Relaxed structures from a DFT study of P on B's site in free-standing monolayer h-BN

They can include metastable forms and reference structures, such as a clean host or a free molecule. Learned potentials proposed many of the starting structures, and made any amorphous part.

A slab (B80N81P, charge +2), relaxed in HSE06:
162
Lattice="22.4557 0 0 -11.2278 19.4472 0 0 0 16" pbc="T T F"
P 0 0 7.824
N 0 1.545 7.837
N -9.889 18.674 7.84
N 9.889 18.674 7.837
B 2.605 0.027 7.888
B 19.851 0.027 7.884
N 2.515 1.452 7.899
N 19.941 1.452 7.895
B 1.326 2.242 7.886
B 21.13 2.242 7.884
N -1.262 3.634 7.932
N 1.262 3.634 7.934
N -8.712 16.537 7.938
N 8.712 16.537 7.934
N 11.228 16.543 7.9
B 9.949 17.178 7.886
B 12.507 17.178 7.889
N -7.45 18.723 7.938
N 7.45 18.723 7.932
B 5.039 0.009 7.992
B 17.417 0.009 7.986
N 5.007 1.446 8.002
N 17.449 1.446 7.996
B 3.789 2.187 7.967
B 18.667 2.188 7.962
N 3.756 3.613 8
N 18.7 3.613 7.996
B 0 4.361 7.953
B 2.527 4.359 7.988
B 19.929 4.359 7.985
N -2.504 5.777 8.028
N 0 5.773 8.004
N 2.504 5.777 8.03
B -1.255 6.502 8.032
B 1.255 6.502 8.033
N -7.477 14.39 8.036
N 7.477 14.39 8.031
N 9.977 14.388 8.001
N 12.479 14.388 8.003
B -6.225 15.109 8.04
B 6.225 15.109 8.035
B 8.716 15.079 7.989
B 11.228 15.072 7.968
B 13.74 15.079 7.992
N -6.228 16.56 8.011
N 6.228 16.56 8.005
B -7.451 17.267 7.959
B -4.969 17.283 8.04
B 4.97 17.283 8.034
B 7.451 17.267 7.954
N -4.973 18.727 8.036
N 4.973 18.727 8.03
B 7.508 0.005 8.076
B 9.987 0.004 8.121
B 12.469 0.004 8.119
B 14.948 0.005 8.071
N 7.495 1.444 8.089
N 9.983 1.443 8.135
N 12.473 1.443 8.134
N 14.961 1.444 8.084
B 6.264 2.173 8.059
B 8.745 2.167 8.124
B 11.228 2.166 8.146
B 13.711 2.167 8.121
B 16.192 2.173 8.054
N 6.247 3.607 8.082
N 8.738 3.604 8.141
N 13.718 3.604 8.139
N 16.209 3.607 8.077
B 5.014 4.338 8.058
B 7.499 4.329 8.124
B 14.957 4.329 8.121
B 17.442 4.338 8.053
N 4.998 5.768 8.086
N 7.49 5.765 8.141
N 14.966 5.765 8.138
N 17.458 5.768 8.083
B 3.759 6.499 8.072
B 6.249 6.489 8.122
B 16.206 6.489 8.12
B 18.697 6.499 8.07
N -3.747 7.928 8.095
N -1.249 7.928 8.067
N 1.249 7.928 8.067
N 3.747 7.928 8.096
N 6.241 7.924 8.133
N 16.215 7.924 8.132
B 4.997 8.647 8.118
B 7.49 8.641 8.146
B 14.966 8.641 8.145
B 17.459 8.647 8.118
B -2.5 8.651 8.089
B 0 8.652 8.077
B 2.5 8.651 8.09
N -4.991 10.083 8.12
N -2.496 10.085 8.104
N 0 10.085 8.097
N 2.496 10.085 8.103
N 4.991 10.083 8.119
N 7.486 10.08 8.134
N 9.981 10.078 8.141
N 12.475 10.078 8.141
N 14.97 10.08 8.134
B -3.743 10.803 8.112
B -1.248 10.806 8.104
B 1.248 10.806 8.103
B 3.744 10.803 8.11
B 6.238 10.796 8.118
B 8.733 10.79 8.123
B 11.228 10.788 8.124
B 13.723 10.79 8.124
B 16.218 10.796 8.12
N -6.235 12.238 8.1
N -3.742 12.243 8.107
N -1.247 12.244 8.109
N 1.248 12.244 8.108
N 3.742 12.243 8.104
N 6.235 12.238 8.097
N 8.731 12.235 8.087
N 11.228 12.233 8.082
N 13.725 12.235 8.089
B 7.479 12.943 8.073
B 9.978 12.936 8.058
B 12.478 12.936 8.059
B 14.977 12.943 8.076
B -4.986 12.956 8.094
B -2.493 12.963 8.106
B 0 12.965 8.109
B 2.493 12.963 8.104
B 4.986 12.956 8.091
N -4.987 14.401 8.074
N -2.494 14.404 8.101
N 0 14.405 8.11
N 2.494 14.404 8.098
N 4.987 14.401 8.069
B -3.735 15.121 8.083
B -1.245 15.125 8.107
B 1.245 15.125 8.105
B 3.735 15.121 8.079
N -3.737 16.565 8.074
N -1.246 16.566 8.108
N 1.246 16.566 8.106
N 3.737 16.565 8.069
B -2.486 17.287 8.095
B 0 17.287 8.113
B 2.486 17.287 8.091
N -2.488 18.728 8.101
N 0 18.728 8.122
N 2.488 18.728 8.097
N 11.228 3.603 8.162
B 9.985 4.326 8.162
B 12.471 4.326 8.161
N 9.982 5.763 8.172
N 12.474 5.763 8.171
B 8.739 6.484 8.162
B 11.228 6.482 8.176
B 13.717 6.484 8.16
N 8.735 7.922 8.162
N 11.228 7.921 8.172
N 13.721 7.922 8.161
B 9.982 8.637 8.162
B 12.474 8.637 8.162

A slab (B80N81P, charge -1, net moment 1 μB), relaxed in r2SCAN+rVV10:
162
Lattice="22.4948 0 0 -11.2474 19.4811 0 0 0 16" pbc="T T F"
B 9.998 0 7.31
B 12.497 0 7.31
N 9.997 1.443 7.321
N 12.498 1.443 7.321
B 8.748 2.165 7.347
B 11.247 2.165 7.325
B 13.747 2.165 7.347
N 11.247 3.607 7.333
B 9.998 4.329 7.344
B 12.497 4.329 7.344
N 9.998 5.772 7.347
N 12.497 5.772 7.347
N -3.749 7.936 7.321
N -1.25 7.936 7.314
N 1.25 7.936 7.319
N 3.75 7.936 7.33
N 6.249 7.936 7.341
N 13.747 7.937 7.349
N 16.246 7.936 7.335
B -4.999 8.658 7.32
B -2.5 8.658 7.303
B 0 8.658 7.301
B 2.5 8.658 7.312
B 5 8.658 7.33
B 7.499 8.658 7.348
B 14.996 8.658 7.343
N -4.999 10.101 7.304
N -2.5 10.101 7.276
N 0 10.1 7.272
N 2.5 10.101 7.289
N 4.999 10.101 7.316
N 7.499 10.101 7.348
N 14.996 10.101 7.342
B -6.249 10.822 7.326
B -3.749 10.822 7.286
B -1.25 10.822 7.266
B 1.25 10.822 7.274
B 3.75 10.822 7.299
B 6.249 10.822 7.335
N -6.249 12.266 7.33
N -3.75 12.266 7.279
N -1.25 12.266 7.253
N 1.25 12.266 7.262
N 3.75 12.266 7.292
N 6.249 12.265 7.339
B -4.999 12.987 7.309
B -2.5 12.987 7.267
B 0 12.987 7.257
B 2.5 12.987 7.277
B 4.999 12.987 7.319
N -5 14.431 7.318
N -2.5 14.431 7.27
N 0 14.43 7.258
N 2.5 14.431 7.278
N 5 14.43 7.325
B -3.749 15.152 7.3
B -1.25 15.152 7.268
B 1.25 15.152 7.271
B 3.749 15.152 7.306
N -3.75 16.595 7.313
N -1.25 16.595 7.276
N 1.25 16.595 7.278
N 3.75 16.595 7.317
B -2.499 17.317 7.301
B 0 17.317 7.283
B 2.499 17.317 7.303
N -2.5 18.76 7.315
N 0 18.76 7.294
N 2.5 18.76 7.316
B 7.499 0 7.359
B 14.996 0 7.358
N 7.497 1.443 7.372
N 14.998 1.443 7.371
B 6.249 2.165 7.429
B 16.246 2.165 7.427
N 6.249 3.608 7.414
N 8.748 3.607 7.352
N 13.747 3.607 7.352
N 16.246 3.608 7.412
B 5 4.329 7.433
B 7.499 4.329 7.375
B 14.996 4.329 7.373
B 17.495 4.329 7.43
N -2.5 5.772 7.391
N 0 5.772 7.4
N 2.501 5.773 7.396
N 4.999 5.771 7.382
N 7.498 5.772 7.36
N 14.997 5.772 7.358
N 17.496 5.771 7.378
B -3.75 6.494 7.363
B -1.25 6.494 7.368
B 1.25 6.494 7.371
B 3.751 6.494 7.369
B 6.249 6.493 7.361
B 8.748 6.493 7.353
B 11.247 6.493 7.35
B 13.747 6.493 7.352
B 16.246 6.493 7.357
N 8.748 7.936 7.352
N 11.247 7.936 7.357
B 9.998 8.658 7.362
B 12.497 8.658 7.361
N 9.998 10.101 7.376
N 12.497 10.101 7.375
B 8.748 10.822 7.374
B 11.248 10.822 7.395
B 13.747 10.822 7.37
N 8.749 12.266 7.398
N 11.248 12.265 7.436
N 13.746 12.266 7.394
B -7.498 12.986 7.376
B 7.498 12.986 7.381
B 12.497 12.986 7.45
N -7.498 14.429 7.403
N 7.499 14.429 7.406
B -6.248 15.151 7.374
B 6.249 15.151 7.378
N -6.249 16.595 7.404
N 6.249 16.595 7.405
B -4.998 17.317 7.368
B 4.998 17.316 7.369
N -4.998 18.76 7.39
N 4.998 18.76 7.389
B 5.004 0.001 7.48
B 17.491 0.001 7.476
N 5 1.444 7.506
N 17.496 1.444 7.502
N -1.253 3.614 7.546
N 1.253 3.614 7.549
N 3.751 3.608 7.508
N 18.745 3.608 7.503
B -2.503 4.333 7.477
B 0 4.333 7.5
B 2.503 4.333 7.481
B 9.998 12.986 7.451
N 9.998 14.429 7.522
N 12.497 14.429 7.521
B -8.746 15.147 7.491
B 8.746 15.147 7.491
B -7.495 17.314 7.506
B 7.495 17.314 7.504
N 7.491 18.759 7.547
B 3.752 2.166 7.596
B 18.743 2.166 7.591
B 11.248 15.149 7.608
N -8.744 16.588 7.556
N 8.744 16.588 7.555
N -7.49 18.759 7.552
N 2.507 1.447 7.768
N 19.989 1.447 7.762
B -1.258 2.188 7.753
B 1.259 2.189 7.756
N 11.248 16.587 7.774
B -9.981 17.297 7.762
B 9.982 17.297 7.76
B -8.723 19.477 7.758
B 8.723 19.477 7.753
N 0 1.515 7.946
N 9.936 18.724 7.948
N -9.936 18.724 7.951
P -0.001 0.001 8.747

A slab (B80N81P, charge -2), relaxed in r2SCAN+rVV10:
162
Lattice="22.4948 0 0 -11.2474 19.4811 0 0 0 16" pbc="T T F"
N 9.967 18.739 6.832
B 9.988 17.398 7.161
B 8.815 19.429 7.152
N 15.001 1.439 7.344
N 17.507 1.436 7.329
B 16.27 2.151 7.347
N 2.491 14.425 7.346
N 4.989 14.424 7.335
N 7.489 14.427 7.339
B 3.745 15.149 7.336
B 6.245 15.154 7.324
B 8.744 15.175 7.332
N 3.739 16.589 7.329
N 6.234 16.586 7.3
N 8.735 16.589 7.275
B 2.498 17.313 7.345
B 4.999 17.312 7.316
B 7.502 17.318 7.273
N 2.495 18.756 7.348
N 4.992 18.753 7.323
N 7.487 18.75 7.264
B 3.756 19.474 7.338
B 6.267 19.466 7.314
B 9.996 -0.001 7.438
N 9.998 1.443 7.449
N 12.499 1.441 7.383
N 20.023 1.417 7.441
B 18.79 2.13 7.405
B 11.25 2.162 7.418
B 13.757 2.159 7.367
N 11.25 3.607 7.42
N 13.752 3.605 7.374
N 16.255 3.602 7.372
N 18.758 3.595 7.442
B 12.504 4.326 7.397
B 15.01 4.321 7.375
B 17.517 4.311 7.403
N -2.493 5.766 7.431
N 10 5.773 7.441
N 12.501 5.772 7.398
N 15.002 5.77 7.381
N 17.504 5.766 7.396
B -3.739 6.482 7.403
B 11.251 6.495 7.415
B 13.754 6.493 7.389
B 16.257 6.487 7.385
N -3.746 7.933 7.388
N -1.248 7.934 7.413
N 1.25 7.935 7.447
N 8.75 7.939 7.43
N 11.25 7.94 7.406
N 13.75 7.938 7.39
N 16.25 7.935 7.382
B -4.994 8.655 7.384
B -2.497 8.653 7.393
B 0 8.652 7.417
B 2.497 8.654 7.437
B 4.997 8.657 7.441
B 7.498 8.662 7.429
B 9.999 8.665 7.41
B 12.5 8.665 7.397
B 15.001 8.66 7.386
N -4.999 10.101 7.383
N -2.5 10.099 7.38
N -0.002 10.099 7.388
N 2.497 10.099 7.398
N 4.997 10.1 7.402
N 7.498 10.103 7.399
N 9.999 10.107 7.395
N 12.498 10.107 7.399
N 14.997 10.105 7.392
B -6.249 10.828 7.393
B -3.75 10.822 7.382
B -1.251 10.82 7.379
B 1.247 10.819 7.383
B 3.746 10.82 7.388
B 6.247 10.825 7.388
B 8.749 10.835 7.388
B 11.248 10.838 7.398
B 13.746 10.835 7.403
N -6.25 12.27 7.406
N -3.751 12.266 7.387
N -1.253 12.264 7.373
N 1.245 12.262 7.365
N 3.743 12.262 7.363
N 6.243 12.264 7.363
N 8.747 12.272 7.368
N 11.247 12.276 7.4
N 13.745 12.275 7.421
B -7.503 13.001 7.427
B -5.002 12.992 7.408
B -2.503 12.987 7.385
B -0.004 12.985 7.368
B 2.495 12.985 7.358
B 4.995 12.987 7.354
B 7.496 12.997 7.357
B 9.998 13.014 7.373
B 12.492 13.014 7.431
N -5 14.432 7.433
N -2.502 14.429 7.397
N -0.005 14.427 7.366
N 9.997 14.443 7.354
B 1.245 15.149 7.357
B -3.754 15.154 7.432
B -1.254 15.151 7.387
B 11.24 15.207 7.429
N -1.253 16.593 7.401
N 1.243 16.591 7.358
B -2.504 17.317 7.444
B -0.003 17.315 7.385
N -0.002 18.758 7.395
B 1.251 19.478 7.375
B 7.493 -0.001 7.531
B 8.745 2.163 7.501
N 8.75 3.608 7.498
B -2.481 4.307 7.474
B 7.495 4.327 7.535
B 9.999 4.328 7.453
N 0.003 5.77 7.514
N 5 5.772 7.549
N 7.5 5.773 7.5
B -1.245 6.483 7.451
B 1.249 6.485 7.506
B 3.746 6.489 7.524
B 6.246 6.492 7.502
B 8.748 6.495 7.457
N 3.749 7.936 7.463
N 6.249 7.937 7.455
N -7.5 14.439 7.458
N 12.492 14.447 7.47
B -8.758 15.178 7.5
B -6.255 15.161 7.475
N -6.249 16.598 7.536
N -3.751 16.595 7.462
N 11.239 16.631 7.46
B -5.006 17.319 7.523
N -2.5 18.759 7.468
N 7.499 1.444 7.552
B 6.24 2.161 7.627
N -1.242 3.598 7.572
N 6.251 3.609 7.604
B 0.001 4.314 7.609
B 4.992 4.323 7.624
N 2.501 5.773 7.556
N -8.752 16.607 7.596
B -7.511 17.325 7.629
N -4.997 18.761 7.569
B 4.991 0 7.673
N 5.001 1.445 7.715
B 21.26 2.123 7.721
N 1.256 3.613 7.711
N 3.751 3.608 7.71
B 2.495 4.323 7.661
B 12.468 17.351 7.738
N -7.49 18.763 7.725
B 3.732 2.155 7.808
N 2.505 1.447 7.992
B 1.234 2.176 7.988
B -8.747 19.464 7.995
N -0.014 1.53 8.183
N -9.931 18.707 8.192
P 0.087 0.056 9.168

A slab (B80N81P, charge +2), relaxed in rev-vdW-DF2:
162
Lattice="22.5838 0 0 -11.2919 19.5581 0 0 0 16" pbc="T T F"
P 0 0 7.934
B 2.619 0.026 7.949
N 0 1.56 7.947
B 12.579 17.277 7.949
N -9.941 18.778 7.935
N 9.94 18.778 7.947
B 5.068 0.009 7.967
B 7.551 0.006 7.986
B 10.044 0.004 8.003
B 12.54 0.004 8.009
B 15.033 0.006 8.003
B 17.516 0.009 7.989
B 19.965 0.026 7.965
N 2.529 1.46 7.96
N 5.036 1.454 7.975
N 7.538 1.452 7.989
N 10.041 1.451 8.001
N 12.543 1.451 8.003
N 15.046 1.452 7.995
N 17.548 1.454 7.985
N 20.055 1.46 7.968
B 3.81 2.2 7.976
B 6.3 2.186 7.988
B 8.795 2.18 7.998
B 11.292 2.179 8.002
B 13.789 2.18 7.998
B 16.283 2.186 7.989
B 18.774 2.2 7.979
B 1.332 2.255 7.962
B 21.252 2.255 7.965
N 3.777 3.634 7.993
N 6.284 3.628 8.001
N 8.788 3.625 8.005
N 11.292 3.624 8.002
N 13.796 3.625 7.995
N 16.3 3.628 7.988
N 18.806 3.634 7.984
N -1.269 3.655 7.98
N 1.269 3.656 7.983
B 0 4.386 7.989
B 2.542 4.385 7.998
B 5.043 4.363 8.007
B 7.543 4.355 8.01
B 10.042 4.351 8.006
B 12.542 4.351 7.999
B 15.041 4.355 7.992
B 17.541 4.363 7.989
B 20.042 4.385 7.988
N -2.519 5.811 7.999
N 0 5.807 8.006
N 2.519 5.811 8.018
N 5.027 5.802 8.026
N 7.533 5.798 8.024
N 10.039 5.796 8.013
N 12.545 5.796 8
N 15.05 5.798 7.994
N 17.557 5.802 7.995
B -1.263 6.539 8.01
B 1.263 6.539 8.022
B 3.781 6.537 8.033
B 6.286 6.527 8.034
B 8.789 6.521 8.024
B 11.292 6.519 8.009
B 13.795 6.521 7.998
B 16.298 6.527 7.997
B 18.803 6.537 8.002
N -3.769 7.974 8.011
N -1.257 7.974 8.025
N 1.257 7.974 8.04
N 6.277 7.97 8.049
N 8.785 7.967 8.033
N 11.292 7.966 8.012
N 13.799 7.967 8.001
N 16.307 7.97 8.002
B -2.515 8.701 8.022
B 0 8.702 8.039
B 7.533 8.69 8.046
B 10.039 8.686 8.024
B 12.545 8.686 8.006
B 15.051 8.69 8.001
B 17.558 8.696 8.008
N -5.02 10.141 8.011
N -2.51 10.143 8.03
N 0 10.143 8.049
N 7.528 10.137 8.05
N 10.037 10.135 8.024
N 12.546 10.135 8.004
N 15.055 10.137 8
B 11.292 10.849 8.01
B -3.765 10.865 8.02
B -1.255 10.868 8.041
B 8.782 10.851 8.035
B 13.801 10.851 7.998
B 16.31 10.857 8.002
N -6.27 12.307 7.995
N -3.763 12.313 8.016
N -1.255 12.314 8.042
N 8.781 12.304 8.027
N 11.292 12.302 8.001
N 13.803 12.304 7.989
B -5.014 13.03 8
B -2.507 13.037 8.026
B 0 13.039 8.049
B 7.521 13.016 8.034
B 10.035 13.009 8.007
B 12.549 13.009 7.988
B 15.063 13.016 7.985
N -7.519 14.471 7.973
N -5.015 14.483 7.99
N -2.508 14.487 8.018
N 0 14.487 8.042
N 5.015 14.483 8.041
N 7.519 14.471 8.019
N 10.034 14.47 7.993
N 12.55 14.47 7.975
B -6.26 15.195 7.975
B -3.756 15.207 7.999
B -1.252 15.211 8.026
B 1.252 15.211 8.042
B 3.756 15.207 8.04
B 6.26 15.195 8.023
B 8.766 15.165 7.999
B 11.292 15.158 7.976
B 13.818 15.165 7.967
N -8.761 16.631 7.955
N 8.761 16.631 7.983
N 11.292 16.638 7.96
N -6.263 16.654 7.965
N -3.758 16.659 7.99
N -1.253 16.661 8.017
N 1.253 16.661 8.031
N 3.758 16.659 8.026
N 6.263 16.655 8.007
B 10.005 17.277 7.963
B -7.494 17.365 7.956
B -4.997 17.382 7.975
B -2.5 17.386 8.001
B 0 17.386 8.021
B 2.5 17.386 8.024
B 4.997 17.382 8.011
B 7.494 17.365 7.99
N -7.491 18.83 7.955
N -5 18.834 7.973
N -2.501 18.835 7.996
N 0 18.835 8.012
N 2.501 18.835 8.012
N 5 18.834 8
N 7.491 18.83 7.981
N 3.769 7.974 8.051
B 2.515 8.701 8.053
B 5.026 8.696 8.057
N 2.51 10.143 8.063
N 5.02 10.141 8.065
B 1.255 10.868 8.059
B 3.765 10.865 8.066
B 6.274 10.857 8.058
N 1.254 12.314 8.06
N 3.763 12.313 8.064
N 6.27 12.307 8.052
B 2.507 13.037 8.06
B 5.014 13.03 8.054
N 2.508 14.487 8.05

A slab (B80N81P, charge +1, net moment 1 μB), relaxed in rev-vdW-DF2:
162
Lattice="22.5838 0 0 -11.2919 19.5581 0 0 0 16" pbc="T T F"
P 0.001 -0.001 7.38
N 0 1.539 7.956
N -9.959 18.788 7.958
N 9.959 18.789 7.957
B 2.572 0.008 8.122
B 20.012 0.008 8.12
N 2.521 1.455 8.13
N 20.063 1.455 8.128
B 1.293 2.223 8.119
B 21.291 2.223 8.118
N 11.292 16.648 8.129
B 10.013 17.327 8.12
B 12.571 17.327 8.121
B 3.785 2.185 8.29
B 18.799 2.185 8.289
N -1.263 3.639 8.282
N 1.263 3.639 8.283
B 0 4.365 8.327
B 11.292 15.188 8.288
N -8.772 16.645 8.288
N 8.772 16.645 8.286
B -7.512 17.376 8.336
B 7.512 17.376 8.334
N -7.509 18.832 8.29
N 7.509 18.832 8.288
B 5.041 0.004 8.381
B 17.542 0.004 8.379
N 5.024 1.451 8.371
N 17.559 1.452 8.37
N 3.769 3.626 8.366
N 18.814 3.626 8.365
B 2.524 4.364 8.372
B 20.059 4.364 8.371
N 0 5.798 8.429
B 10.037 13.027 8.449
B 12.547 13.027 8.45
N 10.037 14.481 8.365
N 12.547 14.481 8.366
B 8.775 15.19 8.375
B 13.809 15.19 8.376
N -6.271 16.659 8.441
N 6.271 16.659 8.439
B 7.537 0.003 8.518
B 15.047 0.003 8.517
N 7.53 1.451 8.514
N 15.054 1.451 8.512
B 6.284 2.179 8.458
B 16.3 2.179 8.456
N 6.276 3.624 8.479
N 16.307 3.624 8.478
B 7.533 4.349 8.532
B 15.05 4.349 8.532
B 5.029 4.353 8.452
B 17.555 4.353 8.451
N -2.513 5.8 8.455
N 2.513 5.8 8.456
N 5.021 5.796 8.502
N 17.563 5.796 8.502
B -1.258 6.527 8.474
B 1.258 6.527 8.474
B 3.771 6.526 8.504
B 6.278 6.522 8.542
B 16.306 6.522 8.541
B 18.813 6.526 8.504
N -3.766 7.969 8.548
N -1.255 7.968 8.535
N 1.255 7.968 8.535
N 3.766 7.969 8.548
N 10.038 10.14 8.547
N 12.546 10.14 8.547
B 8.783 10.86 8.54
B 11.292 10.859 8.525
B 13.801 10.86 8.54
N 8.783 12.311 8.501
N 11.292 12.311 8.473
N 13.801 12.311 8.502
B 7.526 13.03 8.506
B 15.058 13.03 8.508
N -7.526 14.482 8.462
N -5.019 14.487 8.545
N 5.019 14.487 8.544
N 7.526 14.481 8.461
B -6.269 15.205 8.484
B 6.269 15.205 8.482
N 3.764 16.661 8.549
B -5.011 17.384 8.488
B 5.011 17.384 8.486
N -5.012 18.835 8.469
N 5.012 18.835 8.468
B 10.04 0.002 8.582
B 12.544 0.002 8.582
N 10.038 1.45 8.578
N 12.546 1.45 8.578
B 8.787 2.176 8.553
B 11.292 2.175 8.583
B 13.797 2.176 8.552
N 8.784 3.623 8.557
N 11.292 3.623 8.583
N 13.8 3.623 8.557
B 10.039 4.348 8.577
B 12.545 4.348 8.576
N 7.53 5.796 8.551
N 10.038 5.795 8.58
N 12.546 5.795 8.58
N 15.054 5.796 8.551
B 8.785 6.52 8.571
B 11.292 6.519 8.582
B 13.799 6.52 8.571
N 6.275 7.968 8.563
N 8.783 7.968 8.573
N 11.292 7.968 8.576
N 13.8 7.968 8.573
N 16.309 7.968 8.563
B -2.511 8.695 8.559
B 0 8.695 8.555
B 2.512 8.695 8.559
B 5.022 8.694 8.565
B 7.53 8.691 8.569
B 10.038 8.69 8.568
B 12.546 8.69 8.569
B 15.054 8.691 8.569
B 17.562 8.694 8.566
N -5.019 10.141 8.579
N -2.51 10.141 8.589
N 0 10.141 8.591
N 2.51 10.141 8.589
N 5.02 10.141 8.579
N 7.529 10.14 8.563
N 15.055 10.14 8.563
B -3.765 10.865 8.589
B -1.255 10.866 8.6
B 1.255 10.866 8.6
B 3.765 10.865 8.589
B 6.274 10.863 8.566
B 16.31 10.863 8.567
N -6.273 12.312 8.552
N -3.765 12.314 8.593
N -1.255 12.314 8.615
N 1.255 12.314 8.615
N 3.765 12.314 8.592
N 6.273 12.312 8.551
B -5.018 13.036 8.566
B -2.509 13.038 8.605
B 0 13.039 8.619
B 2.509 13.038 8.605
B 5.018 13.036 8.564
N -2.51 14.488 8.601
N 0 14.488 8.62
N 2.51 14.488 8.6
B -3.762 15.211 8.567
B -1.254 15.212 8.611
B 1.254 15.212 8.61
B 3.762 15.211 8.566
N -3.764 16.661 8.55
N -1.255 16.662 8.603
N 1.255 16.662 8.603
B -2.506 17.386 8.575
B 0 17.386 8.603
B 2.506 17.386 8.574
N -2.508 18.835 8.565
N 0 18.835 8.596
N 2.508 18.835 8.564

A slab (B80N81P), relaxed in rev-vdW-DF2:
162
Lattice="22.5838 0 0 -11.2919 19.5581 0 0 0 16" pbc="T T F"
P -11.291 19.554 7.251
N 0 1.522 8.057
N -9.973 18.796 8.066
N 9.974 18.796 8.065
N 2.516 1.452 8.239
N 20.067 1.452 8.237
B -1.263 2.196 8.247
B 1.263 2.196 8.248
N 11.292 16.652 8.25
B -10.021 17.366 8.261
B 10.021 17.366 8.26
B -8.758 19.553 8.256
B 8.758 19.553 8.254
B 3.766 2.174 8.403
B 18.818 2.174 8.4
N -1.258 3.629 8.447
N 1.258 3.629 8.448
B 11.292 15.209 8.416
B 5.023 0.001 8.525
B 17.56 0.001 8.523
N 5.02 1.45 8.491
N 17.564 1.45 8.488
N 3.765 3.622 8.484
N 18.818 3.622 8.482
B -2.513 4.35 8.512
B 0 4.35 8.494
B 2.513 4.35 8.513
N 10.038 14.486 8.502
N 12.546 14.486 8.502
B -8.781 15.207 8.533
B 8.781 15.207 8.531
N -8.778 16.654 8.467
N 8.778 16.654 8.465
B -7.525 17.383 8.513
B 7.525 17.383 8.511
N -7.52 18.833 8.462
N 7.52 18.833 8.46
B 7.529 0.001 8.636
B 15.055 0.001 8.634
N 7.527 1.449 8.614
N 15.056 1.449 8.612
B 6.273 2.174 8.56
B 8.782 2.174 8.634
B 13.801 2.174 8.633
B 16.31 2.174 8.557
N 6.274 3.622 8.57
N 8.783 3.622 8.626
N 11.292 3.622 8.642
N 13.801 3.622 8.624
N 16.31 3.622 8.567
B 5.019 4.346 8.555
B 7.528 4.346 8.608
B 10.037 4.346 8.635
B 12.547 4.346 8.634
B 15.056 4.346 8.606
B 17.565 4.346 8.553
N -2.51 5.796 8.595
N 0 5.795 8.59
N 2.51 5.796 8.596
N 5.019 5.795 8.606
N 7.528 5.795 8.624
N 10.037 5.795 8.635
N 12.547 5.795 8.634
N 15.056 5.795 8.622
N 17.565 5.795 8.604
B -3.765 6.52 8.623
B -1.255 6.519 8.622
B 1.255 6.519 8.623
B 3.765 6.52 8.624
B 6.273 6.519 8.63
B 8.783 6.519 8.635
B 11.292 6.519 8.636
B 13.801 6.519 8.634
B 16.31 6.519 8.628
N 8.783 7.968 8.644
N 11.292 7.968 8.637
N 13.801 7.968 8.643
B 10.037 8.692 8.639
B 12.547 8.692 8.639
N 10.037 10.141 8.632
N 12.546 10.141 8.632
B 8.783 10.866 8.64
B 11.292 10.865 8.617
B 13.801 10.866 8.64
N 8.783 12.315 8.621
N 11.292 12.314 8.583
N 13.801 12.315 8.622
B -7.528 13.038 8.641
B 7.528 13.038 8.64
B 10.038 13.039 8.571
B 12.546 13.039 8.571
N -7.528 14.486 8.617
N 7.528 14.486 8.615
B -6.274 15.212 8.643
B 6.274 15.212 8.641
N -6.273 16.661 8.611
N 6.273 16.661 8.609
B -5.019 17.386 8.641
B 5.019 17.386 8.639
N -5.018 18.835 8.611
N 5.018 18.835 8.609
B 10.037 0.001 8.68
B 12.547 0.001 8.679
N 10.037 1.449 8.66
N 12.547 1.449 8.659
B 11.292 2.173 8.655
N -3.764 7.968 8.666
N -1.255 7.967 8.675
N 1.255 7.967 8.676
N 3.764 7.968 8.667
N 6.273 7.968 8.655
N 16.31 7.968 8.654
B -5.019 8.692 8.672
B -2.51 8.692 8.688
B 0 8.692 8.694
B 2.51 8.692 8.688
B 5.019 8.692 8.673
B 7.528 8.692 8.654
B 15.056 8.692 8.654
N -5.019 10.141 8.693
N -2.51 10.141 8.716
N 0 10.141 8.725
N 2.51 10.141 8.716
N 5.019 10.141 8.693
N 7.528 10.141 8.661
N 15.056 10.141 8.661
B -6.274 10.865 8.679
B -3.764 10.866 8.713
B -1.255 10.865 8.731
B 1.255 10.865 8.731
B 3.764 10.866 8.712
B 6.274 10.865 8.679
N -6.274 12.314 8.68
N -3.764 12.314 8.723
N -1.255 12.314 8.745
N 1.255 12.314 8.745
N 3.764 12.315 8.722
N 6.274 12.314 8.679
B -5.019 13.039 8.701
B -2.51 13.039 8.737
B 0 13.039 8.749
B 2.51 13.039 8.736
B 5.019 13.039 8.7
N -5.019 14.488 8.693
N -2.51 14.488 8.736
N 0 14.488 8.749
N 2.51 14.488 8.735
N 5.019 14.488 8.692
B -3.765 15.212 8.71
B -1.255 15.212 8.739
B 1.255 15.212 8.739
B 3.765 15.212 8.708
N -3.765 16.661 8.693
N -1.255 16.661 8.727
N 1.255 16.661 8.726
N 3.765 16.661 8.691
B -2.51 17.386 8.702
B 0 17.386 8.719
B 2.51 17.386 8.7
N -2.509 18.834 8.679
N 0 18.834 8.698
N 2.509 18.834 8.677
